Relaxed surfaces of W3TaN6 (P63/mcm)

Miller indices refer to the conventional cell with roughly a = 5.0 Å, c = 10.3 Å. A slab's termination, or an adsorbate's site, needn't be the most stable one. Unless it was free, the lattice is the bulk crystal's, which may come from another functional.

A (10-13) slab with N2W beyond the crystal's formula (N50Ta8W25), relaxed in r2SCAN:
83
Lattice="5.0108 0 0 2.5054 16.5836 0 0 0 25.8791" pbc="T T F"
N 3.274 16.557 7.46
N 4.404 8.201 7.576
N 0.772 3.265 7.72
N 4.356 11.408 7.726
W 1.678 1.722 7.866
W 3.625 9.771 8.259
N 5.815 14.977 8.314
N 3.422 2.122 8.45
W 4.172 0.28 8.549
Ta 4.897 13.102 8.47
N 1.714 6.374 8.814
N 1.836 9.818 8.779
W 5.873 8.057 8.879
N 3.333 13.913 9.242
W 4.159 15.872 9.318
N 0.805 1.273 9.546
Ta 4.958 3.246 9.553
N 4.157 5.12 9.677
W 3.384 7.02 9.824
N 4.216 9.067 9.952
N 5.795 12.789 10.144
W 6.696 14.697 10.255
N 5.826 16.561 10.371
N 1.564 3.996 10.594
W 5.845 5.941 10.664
N 1.71 7.862 10.803
Ta 2.472 9.724 11.049
N 3.279 11.667 11.088
W 4.124 13.581 11.188
N 3.38 15.504 11.217
N 4.133 2.899 11.461
W 3.251 4.779 11.577
N 4.163 6.68 11.686
N 5.857 10.562 11.941
W 6.635 12.499 12.031
N 5.791 14.417 12.098
Ta 4.973 16.38 12.308
N 1.642 1.676 12.429
W 0.805 3.604 12.513
N 1.581 5.559 12.584
N 3.294 9.455 12.819
W 4.186 11.362 12.94
N 3.294 13.268 13.06
N 4.086 0.581 13.295
W 3.31 2.535 13.367
N 4.148 4.463 13.45
Ta 4.973 6.343 13.571
N 5.791 8.306 13.781
W 1.624 10.224 13.848
N 5.857 12.162 13.938
N 4.163 16.043 14.193
W 0.745 1.36 14.302
N 1.628 3.241 14.418
N 3.38 7.219 14.662
W 4.124 9.142 14.691
N 3.279 11.057 14.791
Ta 2.472 12.999 14.831
N 6.721 14.861 15.077
W 3.34 0.199 15.216
N 4.07 2.144 15.286
N 5.826 6.162 15.509
W 1.686 8.026 15.624
N 5.795 9.935 15.735
N 4.216 13.656 15.927
W 3.384 15.703 16.055
N 1.652 1.02 16.202
Ta 2.453 2.894 16.326
N 3.311 4.866 16.333
W 4.159 6.851 16.561
N 3.333 8.81 16.637
W 5.873 14.666 17
N 6.847 12.905 17.1
N 6.725 16.349 17.066
W 1.667 5.86 17.33
N 0.916 4.018 17.429
Ta 4.897 9.621 17.409
N 5.815 7.746 17.565
W 3.625 12.952 17.62
W 4.183 4.418 18.013
N 3.278 2.875 18.16
N 4.356 11.316 18.153
N 4.404 14.522 18.303
N 3.274 6.166 18.419

A (10-13) slab with N6TaW2 beyond the crystal's formula (N48Ta8W23), relaxed in r2SCAN:
79
Lattice="5.0108 0 0 2.5054 16.5836 0 0 0 25.8791" pbc="T T F"
N 5.518 11.508 7.42
N 4.295 2.956 7.636
N 5.696 14.63 7.719
N 1.132 5.416 8.207
W 6.37 12.989 8.203
N 1.799 1.636 8.335
W 0.789 3.627 8.465
Ta 5.16 16.362 8.474
N 3.244 9.625 8.737
N 3.161 12.895 8.671
W 4.204 11.24 8.811
N 4.232 0.524 9.26
W 3.454 2.506 9.343
N 4.341 4.322 9.717
Ta 5.037 6.097 9.7
N 5.832 8.288 9.699
W 1.625 10.133 9.852
N 5.824 12.214 9.893
N 4.251 15.999 10.133
W 0.86 1.339 10.256
N 1.773 3.223 10.337
N 3.428 7.149 10.565
W 4.184 9.094 10.65
N 3.32 11.04 10.771
Ta 2.552 12.883 11.056
N 6.766 14.849 11.086
W 3.416 0.191 11.197
N 4.182 2.105 11.265
N 5.883 6.059 11.483
W 1.746 7.951 11.557
N 5.845 9.841 11.682
N 4.176 13.742 11.936
W 3.414 15.694 12.025
N 1.745 1.031 12.104
Ta 2.542 2.992 12.236
N 3.362 4.869 12.452
W 4.194 6.799 12.499
N 3.432 8.74 12.556
N 6.75 12.633 12.81
W 5.855 14.544 12.94
N 6.75 16.454 13.069
N 0.926 3.763 13.323
W 1.689 5.704 13.38
N 5.867 7.634 13.427
Ta 5.048 9.511 13.643
N 4.251 11.473 13.775
W 3.414 13.393 13.854
N 4.176 15.345 13.943
N 3.34 2.663 14.197
W 4.251 4.552 14.322
N 3.377 6.445 14.396
N 1.677 10.399 14.614
W 5.921 12.313 14.682
N 6.766 14.238 14.793
Ta 2.552 16.204 14.824
N 0.815 1.464 15.108
W 1.678 3.41 15.23
N 0.923 5.355 15.315
N 4.278 9.281 15.542
W 3.365 11.164 15.624
N 4.251 13.088 15.746
N 3.319 0.29 15.986
W 4.13 2.371 16.027
N 3.327 4.216 16.18
Ta 2.531 6.406 16.179
N 1.836 8.182 16.162
W 5.96 9.997 16.536
N 6.737 11.98 16.619
W 1.699 1.263 17.068
N 0.738 2.879 17.142
N 3.161 16.192 17.208
W 3.294 8.877 17.414
Ta 5.16 12.726 17.405
N 4.304 10.868 17.544
N 3.638 7.088 17.672
W 6.37 16.098 17.676
N 1.789 9.548 18.244
N 5.696 14.457 18.161
N 3.013 0.996 18.459

A (10-13) slab with N4TaW2 beyond the crystal's formula (N46Ta8W23), relaxed in r2SCAN:
77
Lattice="5.0108 0 0 2.5054 16.5836 0 0 0 24.9221" pbc="T T F"
N 1.954 4.863 7.036
N 1.839 8.065 7.279
W 1.152 6.395 7.777
N 3.658 15.446 7.848
N 3.187 11.713 7.861
Ta 2.339 9.79 8.008
W 4.027 13.714 8.228
N 4.244 2.944 8.271
N 4.367 6.405 8.292
W 3.391 4.637 8.362
N 5.781 10.571 8.811
N 5.794 14.315 8.846
W 6.579 12.53 9.011
N 1.718 1.631 9.154
Ta 4.921 16.241 9.205
W 0.907 3.574 9.289
N 1.723 5.643 9.454
N 3.249 9.439 9.666
W 4.139 11.352 9.803
N 3.272 13.294 9.973
N 4.114 0.526 10.064
W 3.373 2.49 10.125
N 4.248 4.425 10.275
Ta 4.953 6.318 10.539
N 5.753 8.273 10.608
W 1.58 10.192 10.744
N 5.828 12.117 10.857
W 0.785 1.345 11.042
N 4.189 16.014 10.985
N 1.692 3.242 11.135
N 3.333 7.163 11.453
W 4.099 9.108 11.559
N 3.264 11.023 11.664
Ta 2.455 12.954 11.873
W 3.359 0.204 12.01
N 4.11 2.141 12.037
N 6.686 14.86 12.003
N 5.769 6.052 12.317
W 1.653 7.955 12.461
N 5.769 9.858 12.605
N 1.675 1.05 12.919
N 4.11 13.769 12.885
W 3.359 15.706 12.912
Ta 2.455 2.956 13.049
N 3.264 4.887 13.258
W 4.099 6.802 13.363
N 3.333 8.747 13.469
N 6.703 12.668 13.787
W 5.796 14.565 13.88
N 6.695 16.48 13.938
N 0.818 3.793 14.065
W 1.58 5.718 14.178
N 5.753 7.637 14.315
Ta 4.953 9.592 14.383
N 4.248 11.485 14.647
W 3.373 13.42 14.797
N 3.272 2.616 14.949
N 4.114 15.384 14.858
W 4.139 4.558 15.119
N 3.249 6.471 15.256
N 1.723 10.267 15.468
W 5.918 12.336 15.633
Ta 7.427 16.253 15.718
N 6.728 14.279 15.768
W 1.569 3.38 15.911
N 0.783 1.595 16.076
N 5.781 5.339 16.111
N 4.367 9.505 16.63
W 3.391 11.273 16.56
W 4.027 2.196 16.694
N 4.244 12.966 16.651
Ta 2.339 6.12 16.914
N 3.658 0.464 17.074
N 3.187 4.197 17.061
W 6.163 9.515 17.145
N 1.839 7.845 17.643
N 1.954 11.047 17.886

A (10-13) slab with N6W3 beyond the crystal's formula (N48Ta7W24), relaxed in r2SCAN:
79
Lattice="5.0108 0 0 2.5054 16.5836 0 0 0 25.3091" pbc="T T F"
N 5.917 15.494 7.158
N 3.759 2.389 7.408
W 4.099 0.635 7.784
N 1.681 6.646 7.869
N 0.892 0.669 7.998
N 1.705 9.917 8.14
N 3.364 13.98 8.218
W 4.317 15.573 8.239
W 5.791 8.388 8.271
Ta 4.847 3.345 8.738
N 4.112 5.142 8.716
N 4.054 8.793 8.853
W 3.276 6.977 8.97
N 5.892 12.881 9.25
W 6.73 14.615 9.231
N 3.357 0.03 9.434
N 1.575 3.989 9.581
W 5.803 5.951 9.721
N 1.647 7.918 9.963
Ta 2.543 9.88 9.966
N 3.412 11.67 10.13
W 4.231 13.548 10.173
N 3.448 15.479 10.175
N 4.134 2.868 10.475
W 3.227 4.762 10.641
N 4.122 6.639 10.788
N 5.964 10.592 11.032
W 6.732 12.531 11.088
N 5.866 14.454 11.131
N 1.628 1.664 11.436
Ta 4.927 16.299 11.392
W 0.809 3.589 11.54
N 1.57 5.528 11.608
N 3.386 9.494 11.883
W 4.298 11.365 12.019
N 3.412 13.277 12.096
N 4.06 0.577 12.313
W 3.287 2.515 12.384
N 4.153 4.441 12.476
Ta 5.011 6.364 12.655
N 5.868 8.287 12.833
W 1.724 10.213 12.925
N 5.962 12.151 12.996
N 4.105 16.035 13.213
W 0.712 1.363 13.29
N 1.625 3.234 13.427
N 3.441 7.2 13.701
W 4.202 9.139 13.769
N 3.383 11.064 13.873
Ta 2.589 13.013 13.917
W 3.289 0.197 14.221
N 6.661 14.857 14.178
N 4.057 2.136 14.277
N 5.899 6.089 14.522
W 1.784 7.966 14.668
N 5.888 9.86 14.834
N 4.068 13.832 15.134
W 3.286 15.764 15.136
N 1.599 1.058 15.179
Ta 2.467 2.848 15.343
N 3.364 4.81 15.346
W 4.218 6.777 15.588
N 3.436 8.739 15.728
N 6.664 12.698 15.875
W 5.797 14.697 16.078
N 6.635 16.431 16.059
W 1.735 5.751 16.339
N 0.956 3.935 16.457
N 5.909 7.586 16.593
Ta 5.174 9.383 16.571
W 4.23 4.34 17.039
W 3.199 13.739 17.07
N 4.152 15.332 17.091
N 3.305 2.811 17.17
N 4.119 12.059 17.311
N 3.33 6.082 17.441
W 5.923 12.093 17.525
N 6.263 10.339 17.902
N 6.61 13.817 18.151

A (10-13) slab with N2W beyond the crystal's formula (N50Ta8W25), relaxed in r2SCAN:
83
Lattice="5.0108 0 0 2.5054 16.5836 0 0 0 26.6532" pbc="T T F"
N 5.91 15.571 7.156
N 3.783 2.458 7.432
W 4.091 0.697 7.82
N 0.886 0.69 8.005
N 3.338 14.012 8.175
W 4.303 15.599 8.236
Ta 4.862 3.454 8.741
N 4.19 5.285 8.734
N 3.843 8.916 8.733
W 3.416 7.213 9.122
N 5.856 12.878 9.18
W 6.702 14.62 9.211
N 3.352 0.043 9.457
N 1.611 4.05 9.603
N 1.659 7.771 9.704
W 5.868 5.994 9.879
Ta 2.572 9.726 10.092
N 3.329 11.607 10.055
W 4.184 13.52 10.117
N 3.436 15.469 10.174
N 4.17 2.902 10.474
W 3.266 4.801 10.659
N 4.18 6.726 10.861
N 5.897 10.526 10.954
W 6.678 12.487 11.015
N 5.827 14.418 11.099
Ta 4.938 16.289 11.377
N 1.66 1.665 11.459
W 0.839 3.589 11.555
N 1.59 5.522 11.688
N 3.318 9.428 11.854
W 4.234 11.333 11.939
N 3.344 13.231 12.021
N 4.081 0.574 12.345
W 3.329 2.517 12.4
N 4.177 4.433 12.497
Ta 5.005 6.346 12.795
N 5.827 8.266 12.856
W 1.647 10.19 12.89
N 5.891 12.133 12.918
N 4.158 16.049 13.22
W 0.75 1.366 13.327
N 1.652 3.268 13.433
N 3.386 7.184 13.736
W 4.152 9.126 13.764
N 3.322 11.05 13.798
Ta 2.5 12.971 13.858
N 6.682 14.884 14.156
W 3.329 0.216 14.254
N 4.081 2.159 14.308
N 5.849 6.086 14.632
W 1.729 7.983 14.714
N 5.823 9.889 14.799
N 4.095 13.795 14.965
W 3.344 15.728 15.098
N 1.66 1.068 15.194
Ta 2.432 3.027 15.277
N 3.321 4.898 15.554
W 4.172 6.83 15.638
N 3.392 8.791 15.699
N 6.685 12.591 15.792
W 5.771 14.516 15.994
N 6.676 16.415 16.179
N 0.931 3.848 16.479
W 1.679 5.797 16.536
N 5.834 7.71 16.598
Ta 5.078 9.591 16.561
W 3.363 13.322 16.774
N 4.165 11.546 16.95
N 4.117 15.266 17.051
N 3.352 2.69 17.197
W 4.196 4.696 17.443
N 3.351 6.438 17.473
W 5.922 12.103 17.532
N 6.348 10.401 17.92
N 6.695 14.031 17.919
Ta 7.368 15.863 17.912
W 1.798 3.717 18.417
N 0.832 5.304 18.478
N 0.886 2.043 18.648
W 4.091 2.036 18.833
N 3.783 0.274 19.221
N 3.404 3.745 19.498

A (10-13) slab with N4W beyond the crystal's formula (N52Ta8W25), relaxed in r2SCAN:
85
Lattice="5.0108 0 0 2.5054 16.5836 0 0 0 26.6532" pbc="T T F"
N 5.909 15.49 7.189
N 3.732 2.386 7.419
W 4.092 0.642 7.795
N 0.886 0.672 7.996
N 1.693 6.423 8.029
N 3.343 13.992 8.222
W 4.302 15.58 8.257
N 3.676 8.948 8.649
Ta 4.831 3.37 8.73
N 4.153 5.166 8.737
W 3.204 7.229 9
N 5.866 12.882 9.246
W 6.712 14.617 9.241
N 3.356 0.039 9.455
N 1.565 3.977 9.61
W 5.903 5.978 9.625
N 1.826 7.818 10.121
Ta 2.582 9.733 10.114
N 3.356 11.652 10.122
W 4.195 13.535 10.179
N 3.437 15.482 10.197
N 4.143 2.897 10.481
W 3.21 4.79 10.638
N 4.218 6.646 10.713
N 5.924 10.566 10.998
W 6.704 12.517 11.076
N 5.845 14.438 11.147
Ta 4.953 16.279 11.378
N 1.659 1.663 11.467
W 0.837 3.566 11.555
N 1.583 5.504 11.606
N 3.372 9.477 11.873
W 4.269 11.366 11.991
N 3.36 13.246 12.101
N 4.087 0.573 12.343
W 3.328 2.519 12.4
N 4.176 4.449 12.447
Ta 5.03 6.366 12.672
N 5.857 8.277 12.821
W 1.677 10.192 12.913
N 5.924 12.136 12.982
N 4.157 16.051 13.225
W 0.745 1.366 13.327
N 1.652 3.266 13.429
N 3.419 7.18 13.671
W 4.183 9.124 13.74
N 3.351 11.04 13.832
Ta 2.525 12.95 13.981
N 6.681 14.868 14.206
W 3.328 0.214 14.253
N 4.087 2.16 14.31
N 5.865 6.071 14.552
W 1.763 7.95 14.662
N 5.877 9.84 14.78
N 4.088 13.813 15.047
W 3.342 15.751 15.098
N 1.659 1.07 15.186
Ta 2.447 3.037 15.275
N 3.34 4.879 15.506
W 4.199 6.8 15.577
N 3.419 8.75 15.655
N 6.724 12.671 15.94
W 5.716 14.527 16.015
N 6.648 16.419 16.172
N 0.931 3.835 16.456
W 1.69 5.781 16.475
N 5.862 7.664 16.531
Ta 5.087 9.583 16.539
N 4.331 11.498 16.533
W 3.398 13.338 17.028
N 4.07 15.34 17.044
N 3.356 2.694 17.198
W 4.206 4.699 17.413
N 3.36 6.434 17.407
W 5.709 12.088 17.653
N 6.658 14.151 17.916
Ta 7.336 15.947 17.923
N 6.181 10.368 18.004
W 1.797 3.737 18.396
N 0.838 5.325 18.431
N 4.198 12.894 18.624
N 0.886 2.061 18.657
W 4.092 2.091 18.858
N 3.732 0.347 19.235
N 3.403 3.827 19.464

A (10-13) slab with N4W beyond the crystal's formula (N52Ta8W25), relaxed in r2SCAN:
85
Lattice="5.0108 0 0 2.5054 16.5836 0 0 0 26.6532" pbc="T T F"
N 5.563 15.301 7.546
N 1.741 6.565 7.821
N 0.83 1.347 8.08
N 1.715 9.846 8.107
W 5.83 8.29 8.242
N 3.275 14.329 8.301
W 4.212 16.299 8.506
N 4.216 4.934 8.695
Ta 5.161 3.005 8.839
N 4.084 8.682 8.83
W 3.345 6.833 8.918
W 6.608 14.806 9.029
N 5.755 13.018 9.218
N 3.205 0.168 9.537
N 1.669 3.888 9.612
W 5.852 5.848 9.687
N 1.694 7.841 9.919
Ta 2.531 9.831 9.921
N 3.323 11.704 10.064
W 4.104 13.621 10.115
N 3.415 15.624 10.24
N 4.224 2.775 10.52
W 3.315 4.68 10.617
N 4.194 6.541 10.745
N 5.935 10.592 10.976
W 6.656 12.554 11.017
N 5.789 14.445 11.105
Ta 5.034 16.279 11.391
N 1.701 1.666 11.509
W 0.875 3.563 11.566
N 1.614 5.494 11.584
N 3.357 9.496 11.856
W 4.251 11.375 11.957
N 3.318 13.267 12.043
N 4.135 0.57 12.36
W 3.362 2.507 12.403
N 4.21 4.413 12.472
Ta 5.035 6.334 12.719
N 5.848 8.257 12.836
W 1.673 10.189 12.902
N 5.92 12.156 12.944
N 4.187 16.057 13.24
W 0.777 1.366 13.327
N 1.682 3.26 13.413
N 3.414 7.16 13.709
W 4.178 9.128 13.751
N 3.343 11.059 13.817
Ta 2.529 12.982 13.934
N 6.716 14.904 14.182
W 3.362 0.225 14.25
N 4.135 2.163 14.293
N 5.823 6.05 14.61
W 1.745 7.942 14.696
N 5.862 9.82 14.797
N 1.701 1.067 15.144
N 4.119 13.823 15.069
W 3.38 15.753 15.087
Ta 2.528 3.038 15.263
N 3.284 4.872 15.548
W 4.15 6.763 15.636
N 3.429 8.725 15.677
N 6.7 12.776 15.908
W 5.821 14.637 16.036
N 6.729 16.541 16.133
N 0.909 3.692 16.413
W 1.598 5.695 16.539
N 5.829 7.612 16.589
Ta 5.037 9.486 16.733
N 4.2 11.476 16.734
W 3.347 13.468 16.966
N 4.174 15.429 17.041
N 3.205 2.564 17.117
N 3.249 6.298 17.436
W 4.103 4.511 17.624
W 5.851 12.484 17.736
N 6.59 10.635 17.823
Ta 2.655 16.312 17.814
N 6.721 14.383 17.958
W 1.707 3.018 18.148
N 0.769 4.988 18.352
W 3.324 11.026 18.411
N 4.22 9.471 18.546
N 0.83 1.386 18.573
N 4.246 12.752 18.832
N 3.057 4.015 19.107

A (10-13) slab with N8TaW2 beyond the crystal's formula (N50Ta8W23), relaxed in r2SCAN:
81
Lattice="5.0108 0 0 2.5054 16.5836 0 0 0 26.6532" pbc="T T F"
N 5.59 15.252 7.555
N 0.844 1.248 8.021
N 1.793 6.335 7.963
N 3.282 14.284 8.332
W 4.216 16.231 8.481
N 4.331 4.762 8.675
N 3.695 8.984 8.695
Ta 5.19 2.906 8.857
W 3.208 7.257 9
W 6.617 14.78 9.06
N 5.749 13.003 9.263
N 3.221 0.144 9.53
W 0.95 5.784 9.482
N 1.699 3.808 9.617
N 1.819 7.783 10.055
Ta 2.551 9.767 10.111
N 3.277 11.714 10.117
W 4.099 13.611 10.163
N 3.423 15.609 10.261
N 4.252 2.758 10.537
W 3.311 4.668 10.532
N 4.273 6.525 10.555
N 5.878 10.602 10.998
W 6.639 12.563 11.093
N 5.79 14.439 11.15
Ta 5.059 16.278 11.366
N 1.728 1.658 11.501
N 1.637 5.467 11.512
W 0.923 3.535 11.586
N 3.326 9.495 11.867
W 4.217 11.4 11.995
N 3.298 13.278 12.123
N 4.167 0.56 12.356
W 3.396 2.501 12.404
N 4.23 4.445 12.389
Ta 5.068 6.334 12.614
N 5.82 8.278 12.81
W 1.636 10.214 12.914
N 5.908 12.166 13.01
N 4.216 16.057 13.249
W 0.814 1.366 13.327
N 1.711 3.26 13.405
N 3.403 7.151 13.643
W 4.142 9.102 13.739
N 3.315 11.039 13.843
Ta 2.563 12.982 14.039
W 3.396 0.232 14.249
N 4.167 2.173 14.297
N 6.735 14.872 14.264
N 5.804 6.038 14.53
W 1.711 7.917 14.658
N 5.832 9.822 14.786
N 4.142 13.849 15.142
W 3.428 15.782 15.068
N 1.728 1.075 15.152
Ta 2.554 3.039 15.287
N 3.285 4.877 15.504
W 4.133 6.753 15.56
N 3.373 8.714 15.655
N 6.778 12.792 16.098
W 5.816 14.649 16.121
N 6.758 16.559 16.116
N 0.918 3.708 16.393
W 1.593 5.706 16.491
N 5.782 7.603 16.536
Ta 5.056 9.55 16.542
N 4.324 11.534 16.598
N 4.204 15.508 17.036
N 3.221 2.589 17.123
W 3.455 13.533 17.171
N 3.243 6.314 17.39
W 4.112 4.537 17.593
W 5.713 12.059 17.653
Ta 2.685 16.411 17.797
N 6.201 10.332 17.959
N 6.836 14.555 17.979
W 1.711 3.086 18.172
N 0.777 5.032 18.321
N 0.844 1.485 18.632
N 4.298 12.982 18.691
N 3.084 4.064 19.098

A (10-13) slab with N10W5 beyond the crystal's formula (N52Ta7W26), relaxed in r2SCAN:
85
Lattice="5.0108 0 0 2.5054 16.5836 0 0 0 27.2232" pbc="T T F"
N 4.136 3.342 7.341
N 4.222 6.548 7.738
W 3.312 5.036 7.883
N 1.661 1.903 8.284
N 1.529 5.285 8.437
W 0.713 3.49 8.456
N 3.322 9.847 8.8
N 3.309 13.094 9.084
W 4.229 11.562 9.208
N 4.114 0.691 9.274
W 3.332 2.432 9.288
N 4.122 4.507 9.541
Ta 5.074 6.452 9.617
N 5.925 8.294 9.695
N 5.969 11.95 9.801
W 1.733 10.122 9.909
W 0.761 1.309 10.219
N 4.154 16.129 10.22
N 1.674 3.184 10.362
N 3.455 7.188 10.592
W 4.228 9.121 10.68
N 3.366 11.092 10.903
Ta 2.464 13.051 10.907
W 3.311 0.173 11.144
N 6.637 14.87 11.069
N 4.092 2.127 11.213
N 5.895 6.054 11.464
W 1.785 7.934 11.602
N 5.898 9.814 11.742
N 4.064 13.778 11.966
W 3.326 15.735 12.015
N 1.662 1.059 12.134
Ta 2.503 2.92 12.283
N 3.36 4.865 12.443
W 4.207 6.769 12.519
N 3.442 8.715 12.569
N 6.64 12.678 12.813
W 5.734 14.547 12.95
N 6.657 16.413 13.047
N 0.927 3.784 13.297
W 1.699 5.724 13.354
N 5.868 7.627 13.447
Ta 5.011 9.546 13.612
N 4.154 11.465 13.776
W 3.312 13.368 13.87
N 4.084 15.308 13.927
N 3.365 2.679 14.176
W 4.288 4.545 14.273
N 3.382 6.414 14.41
N 1.569 10.377 14.654
W 5.814 12.323 14.704
N 6.661 14.227 14.78
Ta 2.507 16.172 14.94
N 0.843 1.449 15.089
W 1.685 3.357 15.208
N 0.947 5.314 15.257
N 4.123 9.278 15.481
W 3.226 11.158 15.621
N 4.126 13.038 15.76
N 3.424 0.381 16.01
W 4.205 2.335 16.079
N 3.384 4.222 16.154
Ta 2.547 6.041 16.316
N 1.644 8 16.321
W 5.794 9.971 16.543
N 6.567 11.904 16.631
N 3.336 15.908 16.861
W 1.745 1.199 17.004
N 0.857 2.964 17.003
W 3.278 8.97 17.315
N 4.053 7.142 17.423
N 4.096 10.798 17.529
Ta 4.948 12.64 17.606
N 5.9 14.585 17.682
W 4.184 0.076 17.935
N 3.403 1.817 17.949
W 5.792 7.53 18.016
N 1.701 5.998 18.14
N 1.689 9.245 18.423
N 3.481 13.807 18.786
W 4.298 15.602 18.767
N 0.844 0.606 18.939
W 6.709 14.056 19.341
N 5.8 12.544 19.485
N 5.885 15.75 19.882
